Relaxed structures from a DFT study of interstitial vanadium (V, which isn't a vacancy) in Si (Fd-3m)

They can include metastable forms and reference structures, such as a clean host or a free molecule. Learned potentials proposed many of the starting structures, and made any amorphous part.

A periodic cell (Si256V, net moment 5 μB), relaxed in r2SCAN:
257
Lattice="-10.8885 10.8885 10.8885 10.8885 -10.8885 10.8885 10.8885 10.8885 -10.8885" pbc="T T T"
Si 10.886 8.169 -8.164
Si 8.168 10.888 -8.166
Si 9.519 12.25 -6.805
Si 6.805 14.964 -6.805
Si 6.877 9.454 -6.732
Si 5.445 5.445 -5.446
Si 8.212 8.119 -5.397
Si 5.443 10.888 -5.441
Si 10.886 10.887 -5.446
Si 4.084 4.084 -4.085
Si 9.529 4.079 -4.081
Si 14.973 4.081 -4.082
Si 6.802 6.789 -4.066
Si 12.253 6.803 -4.081
Si 9.543 9.53 -4.066
Si 6.805 12.25 -4.091
Si 4.085 14.988 -4.066
Si 5.443 2.722 -2.722
Si 10.889 2.719 -2.72
Si 16.333 2.719 -2.721
Si 2.724 5.446 -2.723
Si 8.17 5.434 -2.711
Si 13.613 5.442 -2.72
Si 5.445 8.169 -2.723
Si 10.898 8.162 -2.711
Si 2.724 10.89 -2.723
Si 8.163 10.887 -2.723
Si 5.442 13.608 -2.723
Si 2.717 16.343 -2.711
Si 4.082 1.361 -1.361
Si 9.528 1.359 -1.359
Si 14.97 1.361 -1.353
Si 1.364 4.085 -1.363
Si 6.805 4.077 -1.355
Si 12.249 4.083 -1.361
Si 4.084 6.807 -1.362
Si 9.529 6.803 -1.357
Si 1.362 9.529 -1.362
Si 6.805 9.527 -1.36
Si 4.082 12.25 -1.36
Si 9.525 12.248 -1.362
Si 1.358 14.974 -1.356
Si 6.803 14.97 -1.362
Si -0.002 0.001 0.003
Si 5.443 0 0
Si 10.889 -0.002 0.003
Si 2.722 2.722 0
Si 8.167 2.718 0.004
Si 13.609 2.723 0
Si 5.443 5.444 0
Si 10.889 5.442 0.003
Si 0.01 5.455 -0.004
Si 2.725 8.17 -0.001
Si 8.166 8.166 0.001
Si -0.001 10.888 0
Si 5.443 10.888 0
Si 2.721 13.611 0.001
Si 8.162 13.607 -0.001
Si -0.003 16.334 0.003
Si 17.766 1.434 1.289
Si 4.082 -1.36 1.363
Si 9.526 -1.362 1.361
Si 20.407 -1.361 1.361
Si 1.361 1.361 1.361
Si 6.805 1.359 1.363
Si 12.256 1.361 1.361
Si -1.346 4.099 1.364
Si 4.082 4.083 1.361
Si 9.528 4.081 1.363
Si 14.97 4.075 1.361
Si 1.366 6.811 1.361
Si 6.805 6.805 1.361
Si 12.251 6.804 1.363
Si -1.362 9.527 1.361
Si 4.084 9.529 1.361
Si 9.527 9.527 1.361
Si 1.36 12.25 1.361
Si 6.803 12.248 1.361
Si -1.364 14.973 1.363
Si 4.082 14.972 1.361
Si 1.359 17.696 1.363
Si 5.443 -2.722 2.722
Si 10.889 -2.72 2.721
Si 2.721 0 2.722
Si 8.166 0 2.722
Si 13.607 0 2.722
V 16.332 0 2.722
Si -0.002 2.719 2.721
Si 5.443 2.722 2.722
Si 10.889 2.719 2.724
Si 16.332 2.725 2.722
Si 2.721 5.444 2.722
Si 8.166 5.444 2.723
Si 13.612 5.443 2.724
Si -0.001 8.166 2.722
Si 5.443 8.166 2.722
Si 10.888 8.166 2.723
Si -2.723 10.888 2.722
Si 2.721 10.888 2.722
Si 8.165 10.888 2.722
Si -0.001 13.611 2.723
Si 5.443 13.61 2.722
Si -2.726 16.334 2.724
Si 2.721 16.333 2.723
Si 4.082 -4.084 4.084
Si 9.528 -4.081 4.082
Si 14.97 -4.076 4.084
Si 1.361 -1.362 4.084
Si 6.805 -1.36 4.082
Si 12.256 -1.361 4.084
Si 4.082 1.359 4.082
Si 9.526 1.361 4.084
Si 1.359 4.081 4.082
Si 6.804 4.083 4.084
Si 12.232 4.099 4.081
Si -1.364 6.804 4.082
Si 4.082 6.805 4.084
Si 9.521 6.811 4.084
Si 1.36 9.527 4.084
Si 6.803 9.529 4.084
Si -1.362 12.249 4.084
Si 4.084 12.248 4.084
Si -4.084 14.971 4.084
Si 1.366 14.966 4.084
Si -1.346 17.677 4.081
Si 14.898 1.434 4.156
Si 5.444 -5.445 5.445
Si 10.889 -5.443 5.442
Si 2.722 -2.723 5.445
Si 8.167 -2.719 5.441
Si 13.609 -2.723 5.445
Si 5.443 0 5.445
Si 10.889 0.001 5.442
Si -2.722 2.723 5.445
Si 2.72 2.718 5.441
Si 8.165 2.722 5.445
Si -0.003 5.442 5.442
Si 5.443 5.444 5.445
Si 16.33 5.443 5.442
Si 10.877 5.455 5.449
Si -2.727 8.165 5.441
Si 2.721 8.166 5.444
Si 8.162 8.17 5.446
Si -5.445 10.888 5.445
Si -0.001 10.888 5.445
Si 5.443 10.888 5.445
Si -2.723 13.61 5.445
Si 2.725 13.607 5.446
Si 0.01 16.322 5.449
Si 13.563 2.769 5.492
Si 9.529 -6.803 6.801
Si 6.805 -4.077 6.8
Si 12.249 -4.083 6.806
Si 4.082 -1.361 6.806
Si 9.528 -1.359 6.804
Si 14.97 -1.361 6.798
Si 1.359 1.359 6.804
Si 6.804 1.361 6.806
Si 12.232 1.358 6.822
Si -1.362 4.083 6.806
Si 4.082 4.077 6.8
Si 9.522 4.085 6.808
Si -4.086 6.804 6.804
Si 1.358 6.803 6.801
Si 6.803 6.807 6.807
Si 12.246 6.809 6.808
Si -6.806 9.527 6.806
Si -1.368 9.527 6.8
Si 4.082 9.527 6.805
Si 9.525 9.529 6.807
Si -4.084 12.249 6.806
Si 1.362 12.248 6.807
Si 6.805 12.25 6.805
Si 8.17 -5.434 8.156
Si 5.443 -2.722 8.167
Si 10.889 -2.719 8.165
Si 2.721 0 8.166
Si 8.166 0 8.166
Si -0.003 2.719 8.165
Si 5.443 2.722 8.167
Si 10.877 2.726 8.177
Si -2.726 5.442 8.165
Si 2.717 5.433 8.156
Si 8.163 5.446 8.168
Si -5.445 8.166 8.166
Si -0.011 8.162 8.156
Si 5.442 8.169 8.168
Si 10.886 8.169 8.168
Si -8.167 10.888 8.167
Si -2.723 10.888 8.167
Si 2.724 10.887 8.168
Si 8.163 10.89 8.168
Si 6.802 -6.789 9.511
Si 4.084 -4.085 9.53
Si 9.529 -4.079 9.526
Si 1.366 -1.361 9.534
Si 6.805 -1.361 9.527
Si 4.082 1.361 9.527
Si 9.521 1.361 9.534
Si 1.358 4.079 9.526
Si 6.803 4.084 9.53
Si -6.806 6.811 9.534
Si -1.366 6.803 9.526
Si 4.085 6.789 9.511
Si 9.526 6.805 9.528
Si -9.53 9.529 9.53
Si -4.084 9.527 9.527
Si 1.344 9.53 9.511
Si 6.805 9.527 9.535
Si 8.212 -8.12 10.842
Si 2.674 8.119 10.842
Si 5.445 -5.446 10.891
Si 2.725 -2.723 10.892
Si 8.166 -2.722 10.888
Si -0.001 0 10.889
Si 5.443 0 10.889
Si 2.721 2.722 10.888
Si 8.162 2.723 10.892
Si -5.445 5.444 10.889
Si -0.011 5.434 10.885
Si 5.442 5.445 10.891
Si -8.168 8.17 10.892
Si -2.723 8.166 10.888
Si 8.166 8.165 10.888
Si 5.443 10.888 10.886
Si 6.805 -4.083 12.249
Si 1.36 1.361 12.25
Si -1.368 4.077 12.25
Si 4.082 4.082 12.249
Si -4.084 6.805 12.25
Si 6.805 6.813 12.25
Si 4.009 9.454 12.177
Si 4.084 -1.361 12.251
Si 6.803 1.361 12.251
Si 1.344 6.789 12.252
Si 8.163 -5.446 13.609
Si 5.443 -2.723 13.611
Si 2.721 0 13.611
Si -0.001 2.722 13.611
Si 5.443 2.722 13.611
Si -2.723 5.444 13.611
Si 2.724 5.445 13.609
Si 5.443 8.164 13.611
Si 4.082 -4.083 14.973
Si 1.36 -1.361 14.972
Si 6.803 -1.361 14.971
Si -1.362 1.361 14.972
Si 4.084 1.361 14.971
Si -4.084 4.083 14.972
Si 1.362 4.084 14.97
Si 2.721 -2.722 16.333
Si -0.001 0 16.333
Si -2.723 2.722 16.333
Si 2.725 2.723 16.33
Si 1.366 1.361 17.688
Si 0.01 2.726 19.045
Si -1.346 1.358 20.4

A periodic cell (Si512V, charge +2, net moment 3 μB), relaxed in r2SCAN:
513
Lattice="21.777 0 0 0 0 21.777 0 -21.777 0" pbc="T T T"
Si 5.453 -21.775 -0.001
Si 13.606 -19.053 -0.002
Si 0.001 -16.323 -0.001
Si 10.888 -16.331 -0.001
Si 16.328 -16.328 -0.001
Si 13.609 -13.609 -0.001
Si 19.053 -13.606 -0.002
Si 0 -10.888 -0.002
Si 5.445 -10.888 -0.001
Si 10.888 -10.888 -0.001
Si 16.331 -10.888 -0.001
Si 2.723 -8.17 -0.002
Si 8.167 -8.167 -0.001
Si 13.608 -8.168 -0.002
Si 19.053 -8.17 -0.002
Si -0.002 -5.453 -0.001
Si 5.448 -5.448 -0.001
Si 10.888 -5.445 -0.001
Si 8.17 -2.723 -0.001
Si 13.606 -2.723 -0.002
Si 10.888 0.001 -0.002
Si 16.323 -0.001 -0.001
Si 1.423 -20.353 1.298
Si 17.686 -20.4 1.346
Si 20.4 -17.686 1.345
Si 1.376 -4.09 1.346
Si 4.09 -1.376 1.345
Si 20.353 -1.423 1.298
Si 6.812 -20.416 1.361
Si 12.246 -20.414 1.36
Si 4.102 -17.674 1.372
Si 9.528 -17.692 1.361
Si 14.967 -17.691 1.356
Si 1.36 -14.964 1.361
Si 6.81 -14.966 1.362
Si 12.249 -14.97 1.36
Si 17.691 -14.967 1.356
Si 4.084 -12.248 1.361
Si 9.528 -12.248 1.361
Si 14.97 -12.249 1.36
Si 20.414 -12.247 1.36
Si 1.362 -9.53 1.36
Si 6.806 -9.528 1.36
Si 12.248 -9.528 1.361
Si 17.692 -9.529 1.361
Si 4.085 -6.809 1.356
Si 9.527 -6.806 1.36
Si 14.966 -6.81 1.363
Si 20.415 -6.813 1.361
Si 6.809 -4.085 1.356
Si 12.247 -4.084 1.361
Si 17.674 -4.102 1.373
Si 9.529 -1.362 1.36
Si 14.963 -1.361 1.361
Si 5.453 -19.054 2.72
Si 10.888 -19.053 2.722
Si 16.323 -19.054 2.723
Si -0.001 -19.021 2.722
Si 2.722 -16.323 2.72
Si 8.168 -16.331 2.721
Si 13.608 -16.331 2.722
Si 19.054 -16.323 2.723
Si 0 -13.604 2.722
Si 5.445 -13.608 2.721
Si 10.888 -13.61 2.722
Si 16.331 -13.609 2.723
Si 2.723 -10.888 2.722
Si 8.166 -10.888 2.722
Si 13.61 -10.888 2.722
Si 19.053 -10.888 2.722
Si -0.001 -8.172 2.722
Si 5.445 -8.168 2.722
Si 10.888 -8.166 2.722
Si 16.331 -8.168 2.721
Si 2.722 -5.453 2.723
Si 19.054 -5.454 2.72
Si 8.168 -5.445 2.723
Si 13.608 -5.445 2.721
Si -0.001 -2.756 2.722
Si 5.453 -2.722 2.723
Si 10.888 -2.723 2.722
Si 16.322 -2.722 2.72
V 0 0.001 2.722
Si 2.755 0 2.722
Si 8.172 0.001 2.722
Si 13.604 0 2.722
Si 19.02 0 2.722
Si 4.09 -20.4 4.098
Si 9.529 -20.414 4.084
Si 14.963 -20.416 4.083
Si 20.353 -20.353 4.145
Si 1.376 -17.686 4.098
Si 6.809 -17.691 4.087
Si 12.248 -17.692 4.083
Si 17.675 -17.675 4.071
Si 4.085 -14.967 4.087
Si 9.527 -14.97 4.084
Si 14.966 -14.967 4.081
Si 20.416 -14.964 4.082
Si 1.362 -12.247 4.084
Si 6.806 -12.249 4.084
Si 12.248 -12.248 4.083
Si 17.692 -12.248 4.083
Si 4.084 -9.529 4.083
Si 9.528 -9.528 4.083
Si 14.97 -9.528 4.084
Si 20.414 -9.53 4.084
Si 1.36 -6.813 4.083
Si 6.809 -6.81 4.081
Si 12.248 -6.806 4.084
Si 17.69 -6.809 4.087
Si 4.101 -4.101 4.071
Si 9.528 -4.084 4.083
Si 14.967 -4.086 4.087
Si 20.4 -4.091 4.098
Si 1.423 -1.423 4.145
Si 6.812 -1.36 4.082
Si 12.246 -1.362 4.084
Si 17.686 -1.376 4.098
Si 8.17 -19.053 5.445
Si 13.606 -19.053 5.446
Si -0.002 -16.323 5.444
Si 5.448 -16.328 5.445
Si 10.888 -16.331 5.445
Si 2.723 -13.606 5.445
Si 8.167 -13.609 5.444
Si 13.608 -13.608 5.446
Si 19.053 -13.607 5.445
Si -0.001 -10.888 5.445
Si 5.445 -10.888 5.445
Si 10.888 -10.888 5.444
Si 16.331 -10.888 5.445
Si 2.723 -8.17 5.446
Si 8.168 -8.168 5.446
Si 13.609 -8.167 5.444
Si 19.053 -8.17 5.445
Si 0.001 -5.454 5.444
Si 10.888 -5.445 5.445
Si 16.328 -5.448 5.445
Si 8.17 -2.723 5.446
Si 13.606 -2.723 5.445
Si 5.453 -0.001 5.444
Si 10.888 0 5.445
Si 16.322 0.002 5.444
Si 2.733 -19.043 5.455
Si 19 -19.001 5.498
Si 16.323 -16.323 5.45
Si 5.453 -5.454 5.45
Si 2.775 -2.776 5.498
Si 19.042 -2.734 5.456
Si -0.001 0 5.478
Si 1.376 -20.4 6.812
Si 6.809 -20.411 6.808
Si 12.247 -20.416 6.806
Si 17.674 -20.428 6.824
Si 4.093 -17.683 6.815
Si 9.528 -17.692 6.807
Si 14.966 -17.692 6.806
Si 20.427 -17.675 6.823
Si 1.365 -14.967 6.808
Si 6.808 -14.968 6.807
Si 12.248 -14.97 6.806
Si 17.692 -14.966 6.806
Si 4.084 -12.248 6.807
Si 9.527 -12.249 6.806
Si 14.97 -12.248 6.806
Si 20.415 -12.248 6.806
Si 1.36 -9.529 6.806
Si 6.806 -9.528 6.806
Si 12.248 -9.528 6.806
Si 17.691 -9.529 6.807
Si 4.084 -6.81 6.806
Si 9.528 -6.806 6.806
Si 14.968 -6.808 6.808
Si 20.411 -6.809 6.808
Si 1.348 -4.102 6.824
Si 6.81 -4.084 6.806
Si 12.247 -4.085 6.807
Si 17.682 -4.094 6.816
Si 9.528 -1.361 6.806
Si 14.967 -1.365 6.808
Si 20.4 -1.376 6.813
Si 4.101 -1.349 6.823
Si -0.002 -19.054 8.175
Si 5.448 -19.053 8.17
Si 10.888 -19.054 8.167
Si 16.322 -19.048 8.176
Si 2.723 -16.328 8.17
Si 8.167 -16.331 8.167
Si 13.607 -16.33 8.168
Si 19.048 -16.323 8.176
Si -0.001 -13.609 8.167
Si 5.445 -13.609 8.167
Si 10.888 -13.609 8.167
Si 16.33 -13.608 8.168
Si 2.722 -10.888 8.167
Si 8.167 -10.888 8.167
Si 13.609 -10.888 8.167
Si 19.053 -10.888 8.167
Si 0 -8.168 8.167
Si 5.446 -8.169 8.168
Si 10.888 -8.167 8.167
Si 16.331 -8.168 8.167
Si 2.728 -5.454 8.176
Si 8.168 -5.446 8.168
Si 13.608 -5.445 8.167
Si 19.053 -5.448 8.171
Si 0.001 -2.722 8.176
Si 5.453 -2.728 8.176
Si 10.888 -2.723 8.167
Si 16.328 -2.723 8.171
Si 2.722 -0.001 8.175
Si 8.168 0 8.167
Si 13.608 0.001 8.167
Si 19.054 0.002 8.176
Si 4.085 -20.411 9.531
Si 9.527 -20.415 9.528
Si 14.966 -20.418 9.532
Si 20.415 -20.416 9.535
Si 1.365 -17.691 9.531
Si 6.808 -17.691 9.53
Si 12.248 -17.693 9.528
Si 17.692 -17.692 9.532
Si 4.085 -14.968 9.53
Si 9.527 -14.97 9.528
Si 14.97 -14.97 9.528
Si 20.417 -14.967 9.532
Si 1.361 -12.249 9.528
Si 6.806 -12.249 9.528
Si 12.248 -12.249 9.528
Si 17.692 -12.248 9.529
Si 4.083 -9.528 9.528
Si 9.527 -9.528 9.528
Si 14.97 -9.528 9.529
Si 20.414 -9.528 9.528
Si 1.358 -6.81 9.532
Si 6.806 -6.806 9.528
Si 12.248 -6.806 9.529
Si 17.69 -6.808 9.531
Si 4.084 -4.084 9.532
Si 9.528 -4.084 9.529
Si 14.968 -4.086 9.531
Si 20.411 -4.086 9.531
Si 1.36 -1.361 9.535
Si 6.809 -1.359 9.532
Si 12.248 -1.362 9.528
Si 17.69 -1.365 9.531
Si 2.723 -19.053 10.892
Si 8.167 -19.054 10.889
Si 13.608 -19.053 10.891
Si 19.053 -19.053 10.892
Si -0.001 -16.331 10.89
Si 5.445 -16.331 10.889
Si 10.888 -16.331 10.889
Si 16.33 -16.33 10.891
Si 2.722 -13.609 10.889
Si 8.167 -13.609 10.889
Si 13.609 -13.609 10.889
Si 19.053 -13.608 10.891
Si -0.001 -10.888 10.888
Si 5.445 -10.888 10.889
Si 10.888 -10.888 10.889
Si 16.331 -10.888 10.889
Si 2.723 -8.169 10.891
Si 8.167 -8.167 10.889
Si 13.609 -8.167 10.889
Si 19.054 -8.167 10.89
Si 0 -5.445 10.89
Si 5.446 -5.446 10.891
Si 10.888 -5.445 10.889
Si 16.331 -5.445 10.89
Si 2.723 -2.723 10.892
Si 8.168 -2.723 10.891
Si 13.609 -2.722 10.89
Si 19.053 -2.723 10.892
Si -0.001 0 10.894
Si 5.445 0 10.89
Si 10.888 0 10.888
Si 16.331 0.001 10.89
Si 6.806 -20.415 12.25
Si 9.528 -17.693 12.25
Si 1.361 -14.97 12.25
Si 6.806 -14.97 12.25
Si 12.249 -14.971 12.25
Si 4.083 -12.249 12.25
Si 9.527 -12.249 12.249
Si 14.97 -12.249 12.25
Si 6.805 -9.527 12.25
Si 12.248 -9.528 12.25
Si 9.527 -6.806 12.25
Si 20.414 -6.806 12.25
Si 14.97 -1.362 12.25
Si 1.362 -20.414 12.252
Si 12.248 -20.416 12.25
Si 17.692 -20.416 12.251
Si 4.084 -17.691 12.251
Si 14.97 -17.693 12.25
Si 20.415 -17.692 12.251
Si 17.692 -14.97 12.25
Si 20.415 -12.248 12.25
Si 1.36 -9.528 12.25
Si 17.692 -9.528 12.25
Si 4.083 -6.806 12.25
Si 14.97 -6.806 12.25
Si 1.36 -4.084 12.251
Si 6.806 -4.084 12.25
Si 12.248 -4.084 12.25
Si 17.691 -4.085 12.251
Si 4.084 -1.361 12.251
Si 9.528 -1.361 12.25
Si 20.414 -1.362 12.252
Si 0 -19.053 13.61
Si 5.445 -19.053 13.61
Si 10.888 -19.054 13.61
Si 16.331 -19.054 13.61
Si 2.723 -16.331 13.61
Si 8.167 -16.331 13.61
Si 13.609 -16.331 13.61
Si 19.054 -16.331 13.61
Si 0 -13.61 13.61
Si 5.445 -13.609 13.61
Si 10.888 -13.61 13.61
Si 16.331 -13.609 13.61
Si 2.722 -10.888 13.61
Si 8.167 -10.888 13.61
Si 13.609 -10.888 13.61
Si 19.054 -10.888 13.61
Si -0.001 -8.166 13.61
Si 5.445 -8.167 13.61
Si 10.888 -8.167 13.61
Si 16.331 -8.167 13.61
Si 2.722 -5.445 13.61
Si 8.167 -5.445 13.61
Si 13.609 -5.445 13.61
Si 19.053 -5.445 13.61
Si -0.001 -2.723 13.61
Si 5.445 -2.722 13.61
Si 10.888 -2.722 13.61
Si 16.331 -2.723 13.61
Si 2.723 0.001 13.61
Si 8.166 0.001 13.61
Si 13.61 0 13.61
Si 19.053 0 13.61
Si 4.084 -20.415 14.97
Si 9.528 -20.416 14.97
Si 14.97 -20.415 14.971
Si 20.414 -20.414 14.969
Si 1.361 -17.692 14.97
Si 6.806 -17.693 14.97
Si 12.248 -17.693 14.971
Si 17.691 -17.692 14.97
Si 4.083 -14.97 14.97
Si 9.527 -14.971 14.971
Si 14.97 -14.97 14.971
Si 20.414 -14.97 14.971
Si 1.36 -12.248 14.97
Si 6.805 -12.249 14.971
Si 12.249 -12.249 14.971
Si 17.692 -12.249 14.971
Si 4.083 -9.528 14.971
Si 9.527 -9.527 14.971
Si 14.97 -9.528 14.971
Si 20.415 -9.528 14.97
Si 1.361 -6.806 14.971
Si 6.806 -6.806 14.971
Si 12.248 -6.806 14.971
Si 17.692 -6.806 14.97
Si 4.084 -4.085 14.97
Si 9.527 -4.084 14.971
Si 14.97 -4.084 14.97
Si 20.415 -4.084 14.97
Si 1.362 -1.362 14.969
Si 6.806 -1.362 14.971
Si 12.248 -1.361 14.971
Si 17.692 -1.361 14.97
Si 2.724 -19.052 16.328
Si 8.169 -19.052 16.329
Si 13.609 -19.054 16.331
Si 19.053 -19.053 16.328
Si 0 -16.331 16.33
Si 5.446 -16.33 16.329
Si 10.888 -16.331 16.331
Si 16.331 -16.331 16.331
Si 2.723 -13.607 16.329
Si 8.167 -13.609 16.331
Si 13.61 -13.609 16.332
Si 19.054 -13.609 16.331
Si 0 -10.888 16.332
Si 5.445 -10.887 16.331
Si 10.888 -10.888 16.332
Si 16.331 -10.888 16.331
Si 2.722 -8.167 16.331
Si 8.167 -8.166 16.332
Si 13.609 -8.167 16.331
Si 19.053 -8.168 16.33
Si -0.001 -5.445 16.331
Si 5.445 -5.445 16.331
Si 10.888 -5.445 16.331
Si 16.33 -5.446 16.33
Si 2.723 -2.723 16.328
Si 8.167 -2.722 16.331
Si 13.608 -2.723 16.33
Si 19.053 -2.723 16.329
Si 0 0.001 16.326
Si 5.445 0.001 16.33
Si 10.888 0.001 16.332
Si 16.331 0 16.331
Si 1.36 -20.416 17.686
Si 6.81 -20.417 17.688
Si 12.249 -20.415 17.693
Si 17.691 -20.411 17.689
Si 4.084 -17.692 17.688
Si 9.528 -17.693 17.692
Si 14.968 -17.691 17.69
Si 20.411 -17.691 17.689
Si 1.359 -14.966 17.688
Si 6.806 -14.97 17.692
Si 12.248 -14.97 17.692
Si 17.691 -14.968 17.69
Si 4.083 -12.248 17.692
Si 9.527 -12.249 17.693
Si 14.97 -12.249 17.692
Si 20.414 -12.249 17.693
Si 1.361 -9.528 17.692
Si 6.806 -9.528 17.692
Si 12.249 -9.527 17.693
Si 17.692 -9.528 17.692
Si 4.085 -6.808 17.69
Si 9.527 -6.806 17.692
Si 14.97 -6.806 17.692
Si 20.417 -6.81 17.689
Si 1.365 -4.085 17.689
Si 6.808 -4.085 17.69
Si 12.248 -4.084 17.692
Si 17.692 -4.084 17.688
Si 4.085 -1.365 17.689
Si 9.527 -1.362 17.693
Si 14.966 -1.359 17.689
Si 20.416 -1.36 17.686
Si 2.722 -21.775 19.045
Si 0.001 -19.054 19.045
Si 5.454 -19.047 19.044
Si 2.729 -16.322 19.044
Si 19.048 -5.454 19.045
Si -0.002 -2.722 19.045
Si 16.323 -2.728 19.045
Si 19.054 -0.001 19.045
Si 10.888 -19.053 19.053
Si 16.328 -19.053 19.05
Si 8.169 -16.329 19.052
Si 13.609 -16.331 19.053
Si 19.054 -16.328 19.05
Si 0 -13.608 19.053
Si 5.446 -13.607 19.052
Si 10.889 -13.609 19.053
Si 16.331 -13.609 19.053
Si 2.723 -10.888 19.053
Si 8.167 -10.888 19.053
Si 13.609 -10.888 19.053
Si 19.054 -10.888 19.053
Si -0.001 -8.168 19.054
Si 5.445 -8.167 19.053
Si 10.888 -8.167 19.053
Si 16.33 -8.169 19.052
Si 2.723 -5.448 19.05
Si 8.167 -5.445 19.053
Si 13.607 -5.446 19.052
Si 5.448 -2.723 19.05
Si 10.888 -2.722 19.053
Si 8.168 0.001 19.053
Si 13.608 0 19.053
Si 4.102 -20.427 20.397
Si 9.528 -20.415 20.414
Si 14.967 -20.411 20.413
Si 20.4 -20.4 20.408
Si 1.349 -17.674 20.396
Si 6.81 -17.692 20.414
Si 12.248 -17.692 20.414
Si 17.683 -17.683 20.405
Si 4.084 -14.966 20.414
Si 9.528 -14.97 20.415
Si 14.968 -14.968 20.413
Si 20.411 -14.967 20.413
Si 1.361 -12.248 20.414
Si 6.806 -12.248 20.415
Si 12.248 -12.249 20.415
Si 17.691 -12.248 20.414
Si 4.084 -9.528 20.414
Si 9.528 -9.528 20.415
Si 14.97 -9.528 20.415
Si 20.415 -9.529 20.414
Si 1.365 -6.809 20.413
Si 6.808 -6.808 20.413
Si 12.248 -6.806 20.415
Si 17.692 -6.81 20.414
Si 4.093 -4.093 20.405
Si 9.528 -4.085 20.414
Si 14.966 -4.084 20.414
Si 20.427 -4.101 20.397
Si 1.376 -1.376 20.408
Si 6.809 -1.365 20.413
Si 12.248 -1.361 20.414
Si 17.675 -1.349 20.397
Si 2.776 -19 21.722
Si 19 -2.776 21.723
Si -0.001 0 21.743
Si 8.17 -19.052 21.775
Si 19.043 -19.043 21.765
Si 5.454 -16.322 21.769
Si 2.724 -13.606 21.775
Si 8.169 -13.607 21.775
Si 16.322 -5.454 21.77
Si 2.733 -2.733 21.765
